Relaxed point defects in SrSi3O7 (P21)

Each is one defect in a periodic cell, named by the atoms that it adds and removes. Nearby atoms may have rearranged, and its site needn't be the most stable one. Unless it was free, the lattice is the bulk crystal's, which may come from another functional.

One interstitial H atom (HO56Si24Sr8, charge +1), loosely relaxed in r2SCAN:
89
Lattice="-4.4582 0 -10.4007 6.7088 -9.3404 0.2176 -6.7088 -9.3404 -0.2176" pbc="T T T"
Si -5.364 -12.288 -10.395
Si -5.333 -7.671 -10.409
Si -3.622 -14.649 -10.313
O -3.984 -16.217 -10.21
O 1.706 -9.225 -10.193
O -9.471 -9.626 -9.265
O 0.292 -7.315 -9.05
O -2.848 -14.209 -8.967
O -6.155 -11.94 -9.041
O -2.812 -9.619 -9.01
O -6.064 -7.385 -8.985
O -2.808 -4.934 -9.035
O 0.636 -12.017 -8.873
Si -8.86 -10.03 -7.837
Si -7.049 -7.684 -7.76
Si -6.977 -12.342 -7.714
O -7.399 -9.268 -7.659
O -1.768 -16.254 -7.646
Si -2.092 -14.63 -7.61
O -1.695 -11.608 -7.631
Si -2.093 -10.016 -7.624
Si -0.314 -7.637 -7.585
Si -2.144 -5.328 -7.621
O -0.604 -13.942 -7.537
Si -0.22 -12.337 -7.545
O -0.645 -9.246 -7.478
O -1.811 -6.937 -7.55
O -0.671 -4.595 -7.481
O -1.752 -2.277 -7.55
O -6.189 -11.989 -6.376
O -2.936 -9.724 -6.299
O -6.313 -7.303 -6.333
O 0.557 -7.233 -6.316
O -3.007 -5.036 -6.314
O -2.859 -14.331 -6.246
O 0.514 -12.023 -6.167
O 3.691 -9.728 -6.103
Sr -3.918 -12.126 -5.562
Sr -3.847 -7.481 -5.57
Sr -3.918 -2.839 -5.582
H -6.967 -7.331 -5.492
Sr 2.76 -7.485 -5.41
Sr -7.268 -10.046 -5.016
Sr -0.555 -9.628 -4.759
Sr -0.516 -5.091 -4.797
Sr -0.596 -14.005 -4.724
O -1.219 -16.661 -4.2
O -5.06 -9.515 -4.209
O -5.065 -4.824 -4.131
O -1.449 -11.781 -3.959
O -1.45 -7.262 -3.976
O -1.454 -2.787 -4.031
O 1.686 -9.413 -3.905
O 1.714 -4.859 -3.944
O -3.847 -6.861 -2.961
Si -2.15 -16.946 -2.922
Si -4.079 -14.594 -2.929
O -2.645 -13.774 -2.914
O -3.862 -11.484 -2.926
Si -4.232 -9.878 -2.901
O -2.741 -9.176 -2.866
O 3.135 -6.811 -2.901
O 2.936 -11.483 -2.799
O 4.11 -9.185 -2.775
Si -4.256 -5.269 -2.839
Si -2.378 -12.16 -2.721
Si 2.593 -9.874 -2.689
Si -2.383 -7.578 -2.72
O -2.784 -4.551 -2.731
Si -2.376 -2.974 -2.744
O -1.523 -16.592 -1.487
O -4.953 -9.514 -1.501
O 1.967 -5.058 -1.25
O -1.756 -2.536 -1.321
O 1.721 -14.354 -1.209
O -1.816 -11.856 -1.249
O 1.966 -9.613 -1.215
O -1.835 -7.251 -1.234
Si -5.812 -9.962 -0.224
O -0.467 -9.222 -0.15
O -0.444 -4.536 -0.206
Si -0.845 -2.979 -0.067
O 0.572 -2.198 -0.074
Si -0.923 -16.998 -0.043
O -0.578 -13.868 -0.035
O 0.539 -11.552 -0.05
Si 0.96 -9.991 -0.018
O 0.533 -6.886 -0.026
Si 0.959 -5.331 -0.035

One interstitial H atom (HO56Si24Sr8, charge -1), loosely relaxed in r2SCAN:
89
Lattice="-4.4582 0 -10.4007 6.7088 -9.3404 0.2176 -6.7088 -9.3404 -0.2176" pbc="T T T"
Si -5.365 -16.976 -10.403
Si -3.555 -9.988 -10.368
Si -5.402 -7.658 -10.419
O -4.977 -4.511 -10.413
O -3.962 -11.548 -10.3
Si -3.575 -5.31 -10.316
O 1.708 -9.202 -10.171
O -4.001 -6.864 -10.22
O -9.319 -9.503 -9.395
O -6.324 -12.025 -9.171
O -6.424 -7.379 -9.229
O -2.882 -14.259 -8.992
O -2.763 -9.564 -9.033
O -2.747 -4.892 -9.002
O 0.456 -11.933 -8.934
O 0.529 -7.24 -8.864
Si -9.148 -10.095 -7.828
Si -7.114 -7.766 -7.799
H -3.849 -1.445 -7.771
Si -6.985 -12.279 -7.712
O -7.519 -9.328 -7.726
O -1.835 -16.254 -7.556
Si -2.137 -14.652 -7.615
O -0.67 -13.91 -7.559
O -1.752 -11.556 -7.584
Si -2.084 -9.95 -7.624
O -1.73 -6.893 -7.567
Si -2.095 -5.289 -7.58
Si -0.281 -12.309 -7.546
O -0.619 -9.211 -7.484
Si -0.246 -7.603 -7.493
O -0.629 -4.562 -7.393
O -1.765 -2.293 -7.434
O -6.058 -11.883 -6.49
O -6.197 -7.375 -6.548
O -2.931 -14.297 -6.277
O -2.932 -9.64 -6.316
O -2.991 -5.025 -6.291
O 0.503 -11.998 -6.204
O 0.563 -7.244 -6.179
O 3.852 -9.539 -5.899
Sr -3.896 -2.718 -5.684
Sr -3.886 -12.067 -5.584
Sr -3.985 -7.451 -5.613
Sr 2.832 -7.428 -5.355
Sr -7.265 -9.748 -5.18
Sr -0.563 -14.368 -4.836
Sr -0.568 -9.742 -4.815
Sr -0.565 -5.097 -4.786
O -4.975 -9.535 -4.27
O -1.527 -11.965 -4.086
O -1.515 -7.341 -4.123
O -5.074 -4.911 -4.129
O -1.413 -2.661 -4.093
O -1.423 -16.583 -4.016
O 1.626 -9.518 -3.91
O 1.662 -4.848 -3.911
O -3.844 -11.52 -2.924
Si -4.226 -9.915 -2.927
O -3.805 -6.867 -2.913
Si -4.184 -5.266 -2.87
O -2.701 -4.543 -2.886
Si -2.338 -16.938 -2.771
O -2.735 -13.857 -2.788
Si -2.38 -12.255 -2.774
O 2.932 -11.527 -2.787
O -2.73 -9.217 -2.81
Si -2.35 -7.622 -2.799
Si -2.324 -2.942 -2.824
Si 2.524 -9.936 -2.677
O 2.908 -6.854 -2.74
O 3.992 -9.19 -2.646
Si 2.504 -5.262 -2.636
O -5.054 -9.568 -1.596
O -1.687 -11.855 -1.377
O -1.61 -7.227 -1.423
O -1.711 -2.584 -1.374
O -1.778 -16.597 -1.299
O 1.871 -14.265 -1.207
O 1.825 -9.682 -1.238
O 1.772 -5.022 -1.216
Si -5.798 -9.94 -0.219
O -0.532 -13.872 -0.135
O -0.511 -9.212 -0.067
O 0.518 -16.206 -0.039
Si 0.889 -14.639 0.005
Si -0.93 -12.31 -0.03
Si -0.892 -2.939 -0.031
O 0.531 -2.175 -0.011

One interstitial H atom (HO140Si60Sr20, atomic moments summing to 0.5 μB), loosely relaxed in r2SCAN:
221
Lattice="4.4582 -9.3404 10.4007 -6.7088 -14.0107 -0.2176 8.9594 -9.3404 -9.9655" pbc="T T T"
O 3.899 -18.909 -8.785
O 7.127 -11.994 -8.742
Si 4.579 -19.303 -7.38
Si 4.581 -14.629 -7.368
O 4.939 -20.905 -7.347
Si 6.426 -16.954 -7.31
O 4.941 -16.231 -7.331
Si 6.434 -12.286 -7.311
O 4.951 -11.562 -7.342
Si 6.434 -7.615 -7.313
O 6.039 -18.554 -7.24
O 6.044 -13.885 -7.227
O 6.05 -9.215 -7.234
O 0.583 -21.22 -6.261
O 0.586 -16.548 -6.266
O 3.718 -23.687 -6.065
O 3.728 -19.013 -6.067
O 3.725 -14.333 -6.061
O 3.736 -9.668 -6.07
O 7.286 -16.556 -6.039
O 7.294 -11.88 -6.044
Sr 2.797 -21.457 -5.366
Sr 2.799 -16.781 -5.367
Sr 2.798 -12.103 -5.367
Sr 9.507 -12.115 -5.15
Sr 9.506 -16.754 -5.143
Sr -0.548 -19.117 -4.808
Sr -0.545 -14.441 -4.808
Sr 6.166 -23.782 -4.595
Sr 6.158 -19.106 -4.591
Sr 6.156 -14.437 -4.586
Sr 6.16 -9.772 -4.591
O -1.472 -16.67 -4.11
O 5.232 -26.012 -3.897
O 1.667 -23.548 -3.916
O 5.23 -21.34 -3.895
O 1.672 -18.879 -3.921
O 5.233 -16.668 -3.892
O 1.669 -14.206 -3.916
O 5.241 -11.996 -3.885
O 1.687 -9.546 -3.948
O 5.235 -7.335 -3.889
O 8.383 -18.891 -3.705
O 8.38 -14.21 -3.699
O -3.787 -16.212 -2.944
O -2.694 -18.562 -2.837
Si -2.327 -16.962 -2.8
O -2.69 -13.891 -2.828
O 2.916 -25.556 -2.734
O 2.916 -20.885 -2.73
Si 2.528 -19.285 -2.65
O 2.917 -16.214 -2.73
O 2.914 -11.546 -2.73
Si 2.522 -9.946 -2.661
O 2.916 -6.873 -2.729
O 4.011 -27.903 -2.62
Si 4.376 -26.303 -2.588
Si 2.525 -23.957 -2.649
O 4.009 -23.234 -2.621
Si 4.375 -21.634 -2.585
O 4.012 -18.562 -2.622
Si 4.376 -16.962 -2.584
Si 2.529 -14.614 -2.649
O 4.014 -13.891 -2.623
Si 4.376 -12.29 -2.582
O 4.006 -9.223 -2.614
Si 4.375 -7.624 -2.582
Si 2.53 -5.273 -2.647
O 9.625 -20.89 -2.511
O 9.624 -16.215 -2.506
Si 9.238 -19.29 -2.432
O 10.72 -18.564 -2.402
Si 11.084 -16.964 -2.366
Si 9.236 -14.615 -2.428
O -1.652 -16.57 -1.392
O -4.875 -14.321 -1.433
O -1.644 -11.898 -1.391
O -1.633 -7.257 -1.385
O 1.783 -9.65 -1.256
O 5.055 -25.912 -1.181
O 1.829 -23.67 -1.218
O 5.055 -21.245 -1.178
O 1.833 -18.989 -1.221
O 5.054 -16.573 -1.177
O 1.838 -14.32 -1.217
O 5.042 -11.902 -1.169
O 5.049 -7.235 -1.173
O 1.837 -4.981 -1.215
O 8.55 -23.667 -0.993
O 8.538 -18.993 -1.005
O 11.761 -16.573 -0.958
O 8.535 -14.319 -1.001
Si -5.808 -14.659 -0.177
O -0.518 -18.557 -0.068
O -0.513 -13.887 -0.064
O -0.515 -4.55 -0.069
Si 0.9 -24 0.044
Si -0.9 -21.662 -0.034
Si 0.904 -19.326 0.04
Si -0.899 -16.989 -0.033
Si 0.909 -14.656 0.043
Si -0.894 -12.319 -0.03
Si 0.914 -9.987 0.045
O -0.512 -9.22 0.003
Si -0.893 -7.654 -0.013
Si 0.91 -5.314 0.047
Si -0.902 -2.984 -0.036
O 6.187 -27.902 0.138
O 6.193 -23.232 0.144
O 0.524 -20.894 0.071
O 6.19 -18.559 0.149
O 0.524 -16.223 0.079
O 0.529 -11.554 0.096
O 6.189 -9.219 0.149
O 0.525 -6.879 0.098
O 0.52 -2.215 0.076
Si 5.807 -31.005 0.181
Si 5.806 -26.334 0.178
Si 5.807 -21.665 0.181
Si 5.805 -16.993 0.183
O 6.186 -13.889 0.151
Si 5.799 -12.322 0.188
O 7.229 -30.238 0.291
Si 7.609 -28.67 0.254
O 7.229 -25.568 0.294
Si 7.614 -24.001 0.262
O 7.229 -20.896 0.294
Si 7.612 -19.329 0.257
O 7.227 -16.224 0.295
Si 7.608 -14.656 0.261
O 7.222 -11.556 0.299
O 12.896 -18.562 0.361
O -1.831 -16.654 1.226
O -5.061 -14.242 1.185
O -1.844 -12 1.221
O -1.846 -7.301 1.226
O 4.873 -26.003 1.436
O 1.658 -23.581 1.4
O 4.874 -21.332 1.438
O 1.659 -18.908 1.398
O 4.871 -16.658 1.439
O 1.665 -14.239 1.401
O 4.865 -11.989 1.445
O 1.761 -9.571 1.351
O 4.887 -7.313 1.447
O 1.666 -4.889 1.402
O 8.364 -23.583 1.623
O 8.373 -18.911 1.613
O 8.369 -14.24 1.617
O 11.587 -16.66 1.658
O -4.017 -16.237 2.627
Si -4.385 -14.639 2.591
Si -2.541 -12.294 2.649
O -2.91 -18.548 2.741
Si -2.526 -16.948 2.655
O -2.926 -13.892 2.729
H -0.26 -10.468 2.734
O 2.698 -25.572 2.844
Si 2.333 -23.972 2.808
O 2.697 -20.9 2.844
Si 2.333 -19.299 2.807
O 2.695 -16.23 2.849
Si 2.331 -14.63 2.814
Si 2.361 -9.946 2.8
O 2.708 -6.886 2.846
Si 2.341 -5.286 2.809
Si 4.182 -26.295 2.869
Si 4.18 -21.624 2.869
Si 4.18 -16.952 2.871
Si 4.187 -12.285 2.883
O 2.709 -11.549 2.879
Si 4.197 -7.6 2.881
O 3.796 -27.895 2.95
O 3.794 -23.224 2.951
Si 9.048 -19.302 3.022
O 3.794 -18.552 2.951
Si 9.045 -14.633 3.024
O 3.79 -13.882 2.964
O 3.823 -9.203 2.972
O 9.408 -16.233 3.058
O -1.658 -21.188 3.93
O -1.669 -16.535 3.923
O -1.697 -11.906 3.937
O 1.479 -23.678 4.119
O 5.04 -21.218 4.137
O 1.48 -19.005 4.118
O 5.042 -16.547 4.137
O 1.466 -14.34 4.117
O 5.057 -11.886 4.145
O 1.5 -9.618 4.102
O 1.483 -4.997 4.119
O 8.191 -14.343 4.335
Sr 0.558 -21.446 4.816
Sr 0.545 -16.781 4.822
Sr 0.55 -12.11 4.804
Sr 7.258 -16.787 5.031
Sr 7.271 -12.114 5.034
Sr -2.788 -19.117 5.375
Sr 3.913 -19.114 5.59
Sr 3.915 -14.448 5.593
Sr 3.913 -9.771 5.603
O -0.576 -23.542 6.273
O 2.982 -21.341 6.291
O -0.575 -18.877 6.269
O 2.981 -16.674 6.294
O -0.577 -14.222 6.273
O 2.978 -11.998 6.286
O 2.984 -7.325 6.295
O 6.13 -14.204 6.486
Si 0.284 -23.953 7.539
O 0.669 -20.887 7.459
Si 0.283 -19.287 7.536
O 0.677 -16.221 7.472
Si 0.285 -14.622 7.542
Si 2.133 -21.631 7.605
O 1.768 -18.569 7.567
Si 2.137 -16.971 7.61
O 1.766 -13.896 7.566
Si 2.127 -12.295 7.598
O -0.417 -18.995 8.964
O 2.804 -11.903 9.006
